Relaxed structures from a DFT study of a Si dangling bond (backed by three C) near the interface of nitrided SiO2 on the polar faces of 4H-SiC

They can include metastable forms and reference structures, such as a clean host or a free molecule. Learned potentials proposed many of the starting structures, and made any amorphous part.

A periodic cell (C166H5N26O124Si244, charge -1), relaxed in HSE06:
565
Lattice="10.6704 11.089 0 -11.524 11.089 0 -0.4669 -0.38 26.8402" pbc="T T T"
C -3.533 11.788 0.561
C 7.564 11.788 0.562
C 3.29 7.291 0.707
C 0.206 7.943 0.696
C -9.491 13.149 0.732
C 1.607 13.149 0.731
C 2.863 18.38 0.708
C -0.221 19.032 0.696
C -0.965 2.938 0.822
C -4.76 6.516 0.768
C -1.392 14.027 0.821
C -5.186 17.605 0.767
C 1.216 5.058 0.886
N -2.722 8.785 0.912
N 8.375 8.785 0.913
N -5.69 9.565 0.895
N 5.407 9.565 0.895
N -0.551 10.968 0.921
N 10.546 10.968 0.922
C 0.789 16.147 0.886
N -1.848 5.822 1.032
N -8.645 10.248 0.966
N 2.452 10.248 0.965
N -6.515 12.464 0.95
N 4.582 12.464 0.95
N -4.427 14.696 0.996
N 6.67 14.696 0.996
N -7.328 15.372 0.998
N 3.769 15.372 0.998
N -2.275 16.911 1.031
Si -6.07 7.853 1.308
Si 5.028 7.853 1.309
Si -1.05 9.286 1.318
Si -3.992 10.006 1.279
Si 7.105 10.006 1.28
Si -1.792 12.221 1.33
Si 9.305 12.221 1.331
Si -1.477 20.375 1.319
Si 0.768 3.331 1.446
Si 2.947 5.516 1.446
Si -3.05 7.075 1.425
Si 1.993 8.549 1.352
Si -6.957 10.757 1.389
Si 4.141 10.757 1.389
Si -9.945 11.412 1.381
Si 1.153 11.412 1.381
Si -4.84 12.99 1.373
Si 6.257 12.99 1.373
Si -7.761 13.677 1.388
Si 3.336 13.677 1.387
Si 0.341 14.42 1.446
Si 2.52 16.605 1.446
Si -3.477 18.164 1.425
Si 1.566 19.638 1.351
Si -2.32 4.135 1.456
Si -0.16 6.248 1.488
Si -2.747 15.224 1.456
Si -5.68 15.866 1.458
Si 5.417 15.865 1.458
Si -0.587 17.337 1.487
C -6.104 7.773 3.217
C 4.993 7.772 3.217
C 1.992 8.496 3.244
C -0.971 9.237 3.225
C -3.968 10.029 3.203
C 7.13 10.029 3.203
C -1.839 12.221 3.229
C 9.258 12.221 3.23
C 1.565 19.585 3.244
C -1.398 20.326 3.226
C 0.747 3.332 3.309
C -2.265 4.086 3.318
C 2.883 5.564 3.311
C -0.119 6.287 3.335
C -3.119 7.056 3.295
C -6.955 10.732 3.27
C 4.143 10.732 3.27
C -9.945 11.467 3.266
C 1.153 11.467 3.266
C -4.812 12.944 3.259
C 6.285 12.944 3.259
C -7.81 13.679 3.277
C 3.287 13.679 3.277
C 0.321 14.421 3.309
C -2.692 15.176 3.318
C -5.667 15.917 3.32
C 5.43 15.917 3.32
C 2.456 16.653 3.311
C -0.546 17.376 3.335
C -3.546 18.145 3.295
Si 0.3 1.604 3.9
Si 2.455 3.829 3.928
Si -0.549 4.56 3.938
Si -3.54 5.328 3.938
Si 4.584 6.063 3.922
Si 1.591 6.786 3.924
Si -1.408 7.538 3.92
Si -4.399 8.298 3.876
Si 6.699 8.298 3.878
Si -7.389 9.005 3.88
Si 3.709 9.005 3.881
Si 0.722 9.738 3.888
Si -2.259 10.486 3.861
Si 8.838 10.485 3.862
Si -5.247 11.229 3.895
Si 5.85 11.228 3.896
Si -8.237 11.958 3.909
Si 2.861 11.957 3.909
Si -0.126 12.693 3.9
Si -3.116 13.44 3.905
Si 7.981 13.44 3.906
Si -6.096 14.178 3.914
Si 5.001 14.177 3.914
Si 2.028 14.918 3.928
Si -0.976 15.649 3.938
Si -3.967 16.417 3.938
Si 4.157 17.151 3.921
Si 1.164 17.875 3.923
Si -1.835 18.627 3.921
Si 0.295 20.827 3.889
C 0.3 1.606 5.787
C 2.448 3.834 5.806
C -0.548 4.568 5.812
C -3.54 5.324 5.813
C 4.58 6.063 5.803
C 1.588 6.79 5.808
C -1.41 7.537 5.802
C -4.403 8.282 5.78
C 6.694 8.282 5.78
C -7.387 9.003 5.783
C 3.71 9.003 5.783
C 0.727 9.735 5.78
C -2.261 10.479 5.762
C 8.836 10.478 5.763
C -5.248 11.226 5.791
C 5.849 11.226 5.792
C -8.234 11.962 5.798
C 2.864 11.961 5.798
C -0.126 12.695 5.787
C -3.112 13.438 5.793
C 7.985 13.438 5.793
C -6.091 14.182 5.798
C 5.006 14.182 5.798
C 2.021 14.923 5.806
C -0.975 15.657 5.811
C -3.967 16.413 5.813
C 4.154 17.152 5.803
C 1.161 17.879 5.808
C -1.837 18.626 5.802
C 0.3 20.824 5.782
Si 0.737 3.333 6.416
Si -2.264 4.082 6.414
Si 2.877 5.562 6.424
Si -0.127 6.303 6.418
Si -3.119 7.049 6.426
Si -6.103 7.784 6.426
Si 4.995 7.784 6.43
Si 2.008 8.513 6.431
Si -0.979 9.257 6.418
Si -3.968 9.998 6.414
Si 7.128 9.997 6.418
Si -6.956 10.728 6.421
Si 4.142 10.727 6.423
Si -9.943 11.458 6.407
Si 1.155 11.457 6.406
Si -1.834 12.197 6.401
Si 9.263 12.196 6.402
Si -4.817 12.948 6.425
Si 6.28 12.947 6.425
Si -7.796 13.689 6.42
Si 3.302 13.688 6.419
Si 0.309 14.423 6.416
Si -2.691 15.172 6.414
Si -5.672 15.913 6.432
Si 5.425 15.911 6.429
Si 2.449 16.651 6.423
Si -0.555 17.393 6.418
Si -3.546 18.139 6.43
Si 1.58 19.601 6.431
Si -1.408 20.346 6.421
C -1.407 1.102 8.275
C 0.737 3.336 8.293
C -2.27 4.088 8.282
C -5.249 4.821 8.313
C 2.879 5.562 8.296
C -0.133 6.309 8.289
C -3.116 7.045 8.314
C -6.105 7.777 8.313
C 4.993 7.777 8.314
C -9.092 8.511 8.324
C 2.006 8.512 8.322
C -0.978 9.26 8.308
C -3.97 9.994 8.304
C 7.127 9.994 8.305
C -6.958 10.727 8.314
C 4.141 10.725 8.315
C -9.94 11.453 8.282
C 1.158 11.452 8.282
C -1.834 12.192 8.275
C -4.818 12.951 8.31
C 6.279 12.95 8.308
C -7.79 13.693 8.294
C 3.308 13.691 8.293
C 0.31 14.425 8.293
C -2.697 15.177 8.28
C -5.676 15.911 8.315
C 2.452 16.651 8.297
C -0.559 17.398 8.288
C -3.543 18.134 8.315
C -1.406 20.349 8.309
Si -1.005 2.835 8.867
Si -3.966 3.59 8.939
Si 1.166 5.096 8.892
Si -1.828 5.804 8.934
Si -4.825 6.546 8.946
Si -2.684 8.772 8.941
Si -5.677 9.495 8.948
Si -11.641 10.982 8.94
Si -0.542 10.983 8.938
Si -3.537 11.719 8.936
Si 7.56 11.716 8.941
Si -6.526 12.456 8.942
Si 4.572 12.452 8.944
Si -9.488 13.167 8.89
Si 1.61 13.166 8.889
Si -1.432 13.927 8.867
Si -4.393 14.684 8.941
Si 0.737 16.185 8.892
Si -2.256 16.894 8.938
Si -7.81 7.279 8.96
Si 3.289 7.279 8.963
Si 0.294 8.021 8.955
Si 5.423 9.492 8.96
Si -8.668 10.235 8.958
Si 2.432 10.234 8.96
Si -7.378 15.418 8.955
Si 3.718 15.415 8.952
Si -5.251 17.638 8.957
Si -0.137 19.11 8.957
Si -3.114 19.861 8.951
C -1.012 2.834 10.712
C 1.166 5.108 10.748
C -9.477 13.156 10.746
C 1.621 13.154 10.745
C -1.438 13.923 10.711
C 0.74 16.197 10.748
C -3.959 3.597 10.829
C -1.825 5.801 10.832
C -4.822 6.545 10.838
C -2.683 8.78 10.831
C -5.684 9.484 10.845
C -11.633 10.992 10.839
C -0.535 10.992 10.838
C -3.536 11.723 10.829
C 7.561 11.721 10.825
C -6.531 12.455 10.833
C 4.566 12.453 10.834
C -4.386 14.688 10.83
C -2.251 16.889 10.826
C -5.247 17.635 10.843
C -3.109 19.869 10.835
C -7.818 7.27 10.862
C 3.28 7.27 10.855
C 0.279 8.018 10.858
C 5.415 9.482 10.85
C -8.674 10.229 10.865
C 2.425 10.228 10.866
C -7.376 15.419 10.858
C 3.721 15.417 10.856
C -0.148 19.106 10.86
Si 0.732 3.335 11.14
Si 0.306 14.423 11.139
Si -1.394 1.141 11.437
Si -2.231 4.062 11.435
Si -3.107 7.048 11.432
Si -1.814 12.234 11.434
Si -4.824 12.966 11.439
Si 6.276 12.956 11.441
Si -2.657 15.158 11.436
Si -5.231 4.82 11.477
Si 2.847 5.547 11.491
Si -0.12 6.276 11.487
Si -6.112 7.751 11.491
Si 4.995 7.753 11.526
Si -9.116 8.494 11.486
Si 1.99 8.491 11.487
Si -0.978 9.281 11.473
Si -3.978 10.001 11.451
Si 7.117 9.989 11.486
Si -6.959 10.728 11.46
Si 4.146 10.72 11.467
Si -9.937 11.484 11.503
Si 1.166 11.482 11.503
Si -7.819 13.693 11.462
Si 3.28 13.686 11.461
Si -5.656 15.919 11.486
Si 2.417 16.628 11.49
Si -0.552 17.364 11.489
Si -3.539 18.145 11.463
Si -1.413 20.369 11.48
C 0.733 3.328 12.862
C 0.309 14.416 12.861
C -1.369 1.173 13.331
C -3.099 7.06 13.294
C -3.99 10.011 13.335
C 7.113 10.016 13.339
C -6.962 10.713 13.348
C -1.797 12.26 13.33
C -4.841 12.976 13.306
C 6.254 12.977 13.307
C -2.619 15.137 13.347
C -3.516 18.145 13.296
C -2.195 4.051 13.35
C -5.192 4.834 13.389
C 2.82 5.5 13.424
C -0.131 6.252 13.438
C -6.13 7.722 13.41
C 4.952 7.715 13.406
C -9.131 8.485 13.369
C 1.962 8.486 13.37
C -0.989 9.314 13.38
C 4.139 10.709 13.353
C -7.836 13.704 13.368
C 3.261 13.701 13.367
C -5.616 15.926 13.397
C 2.399 16.59 13.425
C -0.549 17.338 13.436
C -1.413 20.403 13.384
C -9.933 11.507 13.487
C 1.166 11.506 13.488
Si 0.353 1.84 13.884
Si -2.692 2.355 13.918
Si 2.209 3.74 13.877
Si -0.374 4.381 13.887
Si -3.432 5.331 13.915
Si -1.42 7.583 13.949
Si -7.417 8.984 13.922
Si 3.695 8.968 13.925
Si -2.296 10.556 13.937
Si 8.784 10.55 13.94
Si 5.843 11.235 13.941
Si -5.271 11.255 13.938
Si -0.067 12.929 13.885
Si -3.116 13.452 13.916
Si 1.784 14.823 13.877
Si -0.802 15.472 13.885
Si -3.85 16.441 13.919
Si -1.86 18.667 13.944
Si -6.546 5.962 14.049
Si -4.399 8.265 13.96
Si -8.192 11.981 13.999
Si 2.914 11.973 14
Si -6.102 14.227 13.986
Si 4.996 14.215 13.982
Si 4.552 5.982 14.05
Si 1.567 6.734 14.074
Si -10.386 9.744 14.062
Si 0.717 9.743 14.06
Si 1.137 17.821 14.078
Si 6.693 8.253 14.239
C 0.731 3.301 15.173
C 0.306 14.388 15.173
H -4.385 8.261 15.441
O -3.138 5.458 15.529
O -7.609 8.941 15.545
O 3.468 8.958 15.547
O -3.532 16.507 15.534
O -2.709 2.198 15.557
O -2.551 10.739 15.571
O 8.574 10.758 15.581
O -7.884 12.061 15.622
O 3.215 12.068 15.624
O -3.134 13.279 15.555
O 4.52 5.66 15.689
N -1.594 7.78 15.662
N -5.226 11.503 15.681
N 5.877 11.515 15.684
N -6.149 14.193 15.749
N 4.944 14.201 15.745
O 4.126 16.77 15.691
N -1.982 18.855 15.663
N 0.724 9.434 15.808
N 0.316 20.525 15.81
N 1.622 6.805 15.857
N 1.21 17.889 15.859
Si -3.605 11.847 16.177
Si 7.5 11.845 16.179
H 0.713 3.274 16.261
Si -8.967 8.443 16.279
Si 2.122 8.448 16.275
Si -6.469 12.56 16.281
Si 4.636 12.559 16.28
H 0.29 14.361 16.26
Si -2.106 6.324 16.421
Si -2.529 17.412 16.416
O -0.738 5.449 16.696
Si -0.623 8.779 16.689
Si -6.513 15.589 16.723
Si 4.587 15.588 16.725
O -1.155 16.538 16.706
Si -1.038 19.865 16.688
Si 0.607 6.267 17.17
Si 0.186 17.355 17.173
O -4.974 5.179 17.706
O -2.872 6.77 17.744
O 0.017 7.687 17.719
O -5.399 16.27 17.697
O -3.281 17.852 17.748
O -0.378 18.785 17.723
O -8.504 8.448 17.808
O 2.561 8.446 17.809
O -1.322 9.699 17.824
O -3.61 11.957 17.758
O 7.492 11.967 17.762
O -7.592 15.02 17.841
O 3.501 15.027 17.838
O -1.731 20.785 17.826
O -6.623 12.603 17.899
O 4.48 12.614 17.899
Si -4.215 6.347 18.516
Si -4.637 17.442 18.5
O 1.152 5.667 18.602
O 0.735 16.755 18.605
O -5.128 7.673 18.699
O 5.973 7.674 18.696
Si -7.524 13.673 18.746
Si 3.575 13.679 18.745
O 0.277 0.666 18.835
O -0.137 11.748 18.82
O -9.009 13.079 18.958
O 2.092 13.081 18.958
Si -1.079 10.481 19.21
Si -1.508 21.566 19.212
Si -8.631 8.863 19.344
Si 2.465 8.861 19.346
O -5.059 10.336 19.313
O 6.028 10.342 19.31
Si -3.898 11.472 19.258
Si 7.198 11.467 19.254
O -9.029 10.428 19.382
O 2.077 10.429 19.393
Si -9.804 11.837 19.567
Si 1.299 11.837 19.565
Si -5.561 8.84 19.734
Si 5.538 8.84 19.724
O 8.572 10.83 19.77
O -2.516 10.853 19.774
O -3.651 5.806 19.924
O -4.081 16.896 19.915
Si 0.681 6.385 20.018
O -7.15 8.783 19.974
O 3.947 8.772 19.965
Si 0.257 17.474 20.017
O -0.954 6.211 20.124
O 1.429 7.844 20.084
O -4.114 12.814 20.128
O 6.99 12.807 20.133
O -1.378 17.301 20.122
O 1.007 18.933 20.082
O -6.908 13.866 20.221
O 4.191 13.876 20.219
O -0.377 9.834 20.561
O -0.804 20.921 20.566
Si -2.29 5.507 20.745
Si -2.721 16.601 20.735
O -2.601 14.972 20.846
O -2.171 3.88 20.85
O -4.888 8.463 21.146
O 6.208 8.47 21.14
O -10.104 11.971 21.168
O 0.984 11.977 21.163
Si -3.181 2.698 21.328
Si -3.609 13.793 21.324
O 1.189 5.675 21.392
O 0.764 16.767 21.392
Si -6.396 13.695 21.738
Si 4.701 13.699 21.736
Si -10.887 10.697 21.827
Si 0.208 10.7 21.824
O -4.98 14.468 21.884
O 6.12 14.468 21.883
O -2.531 6.106 22.218
O -3.478 10.411 22.159
O 7.622 10.412 22.163
O -6.079 12.162 22.174
O 5.016 12.165 22.172
O -2.961 17.197 22.211
O -2.459 1.834 22.496
Si -4.481 9.205 22.502
Si 6.615 9.206 22.497
O -2.887 12.923 22.488
O -0.567 0.072 22.776
O -9.837 9.935 22.801
O 1.262 9.94 22.796
O -0.996 11.157 22.774
O -7.528 14.204 22.757
O 3.57 14.209 22.755
Si 1.293 5.78 22.995
Si -2.554 11.422 22.998
Si 8.546 11.422 23.003
Si 0.866 16.87 22.995
O -5.756 9.817 23.271
O 5.34 9.819 23.268
O -3.75 8.147 23.432
O 7.342 8.146 23.428
O 1.844 4.368 23.519
Si -3.362 6.596 23.489
O 2.336 6.917 23.461
Si 4.868 11.329 23.548
O 1.417 15.458 23.52
Si -3.79 17.685 23.483
O 1.91 18.007 23.462
Si -6.23 11.328 23.55
O -4.696 5.701 23.688
O -5.123 16.789 23.687
O -0.09 6.106 23.754
O -0.517 17.196 23.753
O -7.789 11.303 23.885
O 3.309 11.305 23.884
Si 3.19 3.663 24.031
Si 2.762 14.753 24.031
Si -9.06 10.366 24.161
Si 2.037 10.368 24.158
O -2.906 11.108 24.565
O 8.194 11.107 24.569
O -6.516 7.318 24.685
O 4.581 7.318 24.683
O 4.195 4.686 24.776
Si -5.806 5.867 24.838
Si 5.292 5.867 24.837
O -2.452 6.532 24.803
Si -8.11 7.526 24.799
Si 2.987 7.527 24.797
O -5.378 11.959 24.796
O 5.721 11.96 24.794
O 3.769 15.775 24.777
O -2.879 17.622 24.797
O -8.541 9.057 24.927
O 2.555 9.058 24.923
Si -0.969 6.046 25.11
O -10.006 11.234 25.134
O 1.091 11.235 25.131
O -8.878 13.637 25.07
O 2.219 13.637 25.068
Si -1.397 17.136 25.109
O -0.045 2.17 25.235
O -0.472 13.26 25.234
O -2.816 2.362 25.37
O -3.243 13.451 25.369
O -1.119 4.47 25.491
Si -3.916 11.953 25.525
Si 7.182 11.952 25.526
O -1.547 15.56 25.49
Si 1.433 1.662 25.695
Si 1.006 12.751 25.694
Si -1.358 2.911 25.847
Si -1.785 14.001 25.846
O 2.545 6.722 26.142
O -0.298 7.138 26.143
O 2.118 17.809 26.143
O -0.727 18.228 26.142
O -4.996 5.878 26.227
O -5.423 16.967 26.226
H 0.788 4.684 26.637
H 0.361 15.773 26.637
